Relaxed surfaces of Cr5Al8 (I4/m)

Miller indices refer to the conventional cell with roughly a = 9.9 Å, c = 3.9 Å. A slab's termination, or an adsorbate's site, needn't be the most stable one. Unless it was free, the lattice is the bulk crystal's, which may come from another functional.

A (231) slab with F added as an adsorbate (64 Al, 40 Cr and 1 F atoms), relaxed in r2SCAN with the first 52 atoms held:
105
Lattice="12.6314 0 0 5.5062 13.5568 0 0 0 21.1167" pbc="T T F"
Al 8.371 0.007 5.827
Al 10.211 2.11 5.846
Al 11.124 6.785 5.827
Al 12.964 8.889 5.846
Cr 5.665 0.525 5.936
Al 2.987 1.037 5.923
Al 12.931 1.545 5.912
Cr 7.528 2.587 5.945
Al 4.82 3.147 5.868
Al 2.096 3.707 5.889
Al 12.018 4.224 5.863
Cr 9.302 4.679 5.888
Al 6.634 5.204 5.902
Cr 3.882 5.737 5.938
Cr 8.418 7.303 5.936
Al 5.74 7.816 5.923
Al 15.684 8.324 5.912
Cr 10.281 9.365 5.945
Al 7.573 9.925 5.868
Al 4.849 10.485 5.889
Al 14.771 11.002 5.863
Cr 12.055 11.457 5.888
Al 9.387 11.983 5.902
Cr 6.635 12.516 5.938
Cr 13.872 6.318 5.963
Cr 16.625 13.096 5.963
Cr 8.73 1.588 8.149
Al 5.984 2.12 8.149
Al 9.632 6.285 8.113
Cr 11.483 8.366 8.149
Al 8.737 8.898 8.149
Al 12.385 13.063 8.113
Cr 4.182 0 8.169
Al 1.515 0.514 8.214
Cr 11.428 1.03 8.168
Cr 3.316 2.596 8.191
Al 13.266 3.123 8.221
Al 10.505 3.607 8.182
Al 7.787 4.161 8.174
Cr 5.128 4.689 8.184
Al 2.456 5.228 8.19
Al 12.361 5.783 8.196
Cr 6.935 6.778 8.169
Al 4.268 7.293 8.214
Cr 14.181 7.808 8.168
Cr 6.07 9.374 8.191
Al 16.019 9.901 8.221
Al 13.258 10.386 8.182
Al 10.541 10.939 8.174
Cr 7.881 11.467 8.184
Al 5.209 12.006 8.19
Al 15.114 12.561 8.196
Cr 12.633 0.012 10.416
Al 7.256 1.1 10.422
Al 4.494 1.582 10.393
Cr 1.818 2.108 10.415
Cr 6.32 3.678 10.439
Al 3.608 4.192 10.401
Al 8.134 5.719 10.396
Al 5.423 6.263 10.422
Cr 15.388 6.798 10.434
Al 12.73 7.324 10.433
Al 10.005 7.879 10.427
Al 7.242 8.368 10.387
Cr 4.569 8.892 10.427
Cr 9.087 10.457 10.448
Al 6.367 10.969 10.401
Cr 16.333 11.488 10.443
Al 10.91 12.48 10.419
Al 8.179 13.036 10.424
Al 9.98 0.559 10.455
Al 11.776 2.588 10.491
Cr 9.025 3.144 10.534
Cr 13.574 4.704 10.463
Al 10.87 5.203 10.547
Al 14.536 9.366 10.467
Cr 11.786 9.894 10.469
Al 13.64 11.983 10.5
Cr 6.666 5.14 12.623
Cr 9.401 11.939 12.647
Cr 8.468 0.035 12.722
Al 3.042 0.991 12.728
Al 12.978 1.529 12.709
Cr 10.236 2.054 12.739
Al 7.512 2.58 12.748
Al 4.823 3.154 12.701
Al 2.15 3.66 12.692
Cr 12.148 4.188 12.683
Cr 4.006 5.742 12.678
Al 13.887 6.286 12.721
Cr 11.228 6.862 12.687
Al 5.797 7.762 12.723
Cr 13 8.908 12.663
Al 7.588 9.928 12.704
Al 4.904 10.44 12.689
Cr 14.858 10.962 12.673
Cr 6.768 12.51 12.681
Al 16.654 13.042 12.701
Al 5.74 0.472 12.751
Al 9.353 4.747 12.82
Al 8.512 7.264 12.755
Al 15.706 8.336 12.751
Al 10.31 9.389 12.769
Al 12.157 11.482 12.787
F 10.37 3.781 14.01

A (231) slab with F added as an adsorbate (64 Al, 40 Cr and 1 F atoms, net moment 0.4 μB), relaxed in r2SCAN with the first 52 atoms held:
105
Lattice="12.6314 0 0 5.5062 13.5568 0 0 0 21.1167" pbc="T T F"
Al 8.371 0.007 5.827
Al 10.211 2.11 5.846
Al 11.124 6.785 5.827
Al 12.964 8.889 5.846
Cr 5.665 0.525 5.936
Al 2.987 1.037 5.923
Al 12.931 1.545 5.912
Cr 7.528 2.587 5.945
Al 4.82 3.147 5.868
Al 2.096 3.707 5.889
Al 12.018 4.224 5.863
Cr 9.302 4.679 5.888
Al 6.634 5.204 5.902
Cr 3.882 5.737 5.938
Cr 8.418 7.303 5.936
Al 5.74 7.816 5.923
Al 15.684 8.324 5.912
Cr 10.281 9.365 5.945
Al 7.573 9.925 5.868
Al 4.849 10.485 5.889
Al 14.771 11.002 5.863
Cr 12.055 11.457 5.888
Al 9.387 11.983 5.902
Cr 6.635 12.516 5.938
Cr 13.872 6.318 5.963
Cr 16.625 13.096 5.963
Cr 8.73 1.588 8.149
Al 5.984 2.12 8.149
Al 9.632 6.285 8.113
Cr 11.483 8.366 8.149
Al 8.737 8.898 8.149
Al 12.385 13.063 8.113
Cr 4.182 0 8.169
Al 1.515 0.514 8.214
Cr 11.428 1.03 8.168
Cr 3.316 2.596 8.191
Al 13.266 3.123 8.221
Al 10.505 3.607 8.182
Al 7.787 4.161 8.174
Cr 5.128 4.689 8.184
Al 2.456 5.228 8.19
Al 12.361 5.783 8.196
Cr 6.935 6.778 8.169
Al 4.268 7.293 8.214
Cr 14.181 7.808 8.168
Cr 6.07 9.374 8.191
Al 16.019 9.901 8.221
Al 13.258 10.386 8.182
Al 10.541 10.939 8.174
Cr 7.881 11.467 8.184
Al 5.209 12.006 8.19
Al 15.114 12.561 8.196
Cr 12.629 0.018 10.428
Al 9.971 0.546 10.426
Al 7.259 1.079 10.404
Al 4.497 1.582 10.396
Cr 1.819 2.118 10.426
Al 3.614 4.196 10.399
Cr 13.585 4.71 10.445
Al 8.156 5.702 10.442
Al 5.423 6.268 10.427
Cr 15.386 6.8 10.432
Al 12.73 7.329 10.44
Al 10.011 7.875 10.433
Al 7.241 8.367 10.396
Cr 4.56 8.901 10.428
Cr 9.087 10.455 10.447
Al 6.365 10.973 10.402
Cr 16.328 11.483 10.446
Al 10.901 12.476 10.417
Al 8.177 13.037 10.424
Al 11.78 2.588 10.455
Cr 9.024 3.135 10.539
Cr 6.348 3.679 10.48
Al 10.898 5.21 10.48
Al 14.525 9.366 10.465
Cr 11.78 9.899 10.462
Al 13.635 11.969 10.499
Cr 10.255 2.095 12.638
Cr 9.394 11.947 12.65
Cr 8.46 0.029 12.704
Al 3.027 0.993 12.73
Al 12.949 1.557 12.746
Al 4.789 3.148 12.685
Al 2.13 3.676 12.698
Cr 12.088 4.173 12.661
Cr 6.57 5.221 12.662
Cr 3.983 5.759 12.679
Al 13.869 6.283 12.715
Cr 11.198 6.807 12.733
Al 8.502 7.294 12.734
Al 5.774 7.805 12.725
Cr 12.981 8.898 12.665
Al 7.583 9.95 12.707
Al 4.894 10.453 12.694
Cr 14.847 10.959 12.677
Cr 6.753 12.527 12.681
Al 16.634 13.054 12.706
Al 5.74 0.483 12.756
Al 7.536 2.545 12.766
Al 9.443 4.721 12.799
Al 15.684 8.346 12.751
Al 10.31 9.385 12.772
Al 12.148 11.478 12.788
F 7.995 4.025 13.943

A (231) slab (64 Al and 40 Cr atoms), relaxed in r2SCAN with the first 52 atoms held:
104
Lattice="12.6314 0 0 5.5062 13.5568 0 0 0 21.1167" pbc="T T F"
Al 8.371 0.007 5.827
Al 10.211 2.11 5.846
Al 11.124 6.785 5.827
Al 12.964 8.889 5.846
Cr 5.665 0.525 5.936
Al 2.987 1.037 5.923
Al 12.931 1.545 5.912
Cr 7.528 2.587 5.945
Al 4.82 3.147 5.868
Al 2.096 3.707 5.889
Al 12.018 4.224 5.863
Cr 9.302 4.679 5.888
Al 6.634 5.204 5.902
Cr 3.882 5.737 5.938
Cr 8.418 7.303 5.936
Al 5.74 7.816 5.923
Al 15.684 8.324 5.912
Cr 10.281 9.365 5.945
Al 7.573 9.925 5.868
Al 4.849 10.485 5.889
Al 14.771 11.002 5.863
Cr 12.055 11.457 5.888
Al 9.387 11.983 5.902
Cr 6.635 12.516 5.938
Cr 13.872 6.318 5.963
Cr 16.625 13.096 5.963
Cr 8.73 1.588 8.149
Al 5.984 2.12 8.149
Al 9.632 6.285 8.113
Cr 11.483 8.366 8.149
Al 8.737 8.898 8.149
Al 12.385 13.063 8.113
Cr 4.182 0 8.169
Al 1.515 0.514 8.214
Cr 11.428 1.03 8.168
Cr 3.316 2.596 8.191
Al 13.266 3.123 8.221
Al 10.505 3.607 8.182
Al 7.787 4.161 8.174
Cr 5.128 4.689 8.184
Al 2.456 5.228 8.19
Al 12.361 5.783 8.196
Cr 6.935 6.778 8.169
Al 4.268 7.293 8.214
Cr 14.181 7.808 8.168
Cr 6.07 9.374 8.191
Al 16.019 9.901 8.221
Al 13.258 10.386 8.182
Al 10.541 10.939 8.174
Cr 7.881 11.467 8.184
Al 5.209 12.006 8.19
Al 15.114 12.561 8.196
Cr 12.633 0.02 10.431
Al 9.972 0.547 10.442
Al 7.257 1.098 10.435
Al 4.492 1.585 10.397
Cr 1.813 2.113 10.428
Cr 6.334 3.676 10.449
Al 3.613 4.193 10.402
Cr 13.578 4.707 10.448
Al 8.153 5.702 10.42
Al 5.426 6.259 10.425
Cr 15.385 6.798 10.432
Al 12.725 7.325 10.441
Al 10.01 7.876 10.435
Al 7.245 8.363 10.396
Cr 4.565 8.891 10.428
Cr 9.088 10.454 10.45
Al 6.366 10.971 10.403
Cr 16.332 11.487 10.448
Al 10.906 12.48 10.421
Al 8.178 13.037 10.426
Al 11.775 2.587 10.469
Cr 9.03 3.12 10.468
Al 10.882 5.203 10.503
Al 14.529 9.366 10.469
Cr 11.784 9.897 10.466
Al 13.636 11.981 10.504
Cr 8.458 0.026 12.725
Al 3.033 0.997 12.728
Cr 10.233 2.118 12.67
Al 4.829 3.159 12.704
Al 2.141 3.667 12.694
Cr 12.096 4.182 12.678
Cr 6.643 5.163 12.651
Cr 4 5.747 12.682
Al 13.88 6.283 12.713
Cr 11.213 6.805 12.726
Al 5.788 7.775 12.727
Cr 12.988 8.899 12.667
Al 7.583 9.937 12.704
Al 4.895 10.445 12.694
Cr 14.849 10.96 12.679
Cr 9.395 11.942 12.651
Cr 6.753 12.525 12.683
Al 16.634 13.061 12.713
Al 5.743 0.482 12.752
Al 12.942 1.56 12.752
Al 7.551 2.592 12.773
Al 9.394 4.699 12.786
Al 8.496 7.261 12.752
Al 15.696 8.339 12.753
Al 10.307 9.373 12.772
Al 12.146 11.476 12.788
